Relaxed crystal structures

Ni8SiP2 (Immm), relaxed in r2SCAN:
{"group": "Immm", "cell": {"a": 3.525, "b": 6.28, "c": 10.625}, "sites": [["Ni", "4g", 0, 0.3044, 0], ["Ni", "4i", 0, 0, 0.1399], ["Ni", "8l", 0, 0.222, 0.3333], ["Si", "2b", 0, 0.5, 0.5], ["P", "4j", 0.5, 0, 0.3205]]}

Ni8SiP2 (P-3), relaxed in r2SCAN:
{"group": "P-3", "cell": {"a": 6.603, "c": 9.302}, "sites": [["Si", "1a", 0, 0, 0], ["Si", "2d", "1/3", "2/3", 0.0128], ["P", "6g", 0.3332, 0.988, 0.3252], ["Ni", "6g", 0.3373, 0.0583, 0.0849], ["Ni", "6g", 0.3295, 0.4173, 0.1873], ["Ni", "6g", 0.3584, 0.2971, 0.4326], ["Ni", "2c", 0, 0, 0.2653], ["Ni", "2d", "1/3", "2/3", 0.3973], ["Ni", "2d", "1/3", "2/3", 0.7476]]}

Ca2Ni6P5 (Pmmn), relaxed in r2SCAN:
{"group": "Pmmn", "origin": 2, "cell": {"a": 3.936, "b": 11.665, "c": 8.781}, "sites": [["Ca", "4e", 0.25, 0.4157, 0.2427], ["P", "2b", 0.75, 0.25, 0.369], ["Ni", "2b", 0.75, 0.25, 0.116], ["Ni", "2a", 0.25, 0.25, 0.5121], ["Ni", "4e", 0.75, 0.4098, 0.5045], ["P", "4e", 0.75, 0.579, 0.3688], ["Ni", "4e", 0.75, 0.5795, 0.1136], ["P", "4e", 0.75, 0.4054, 0.99]]}
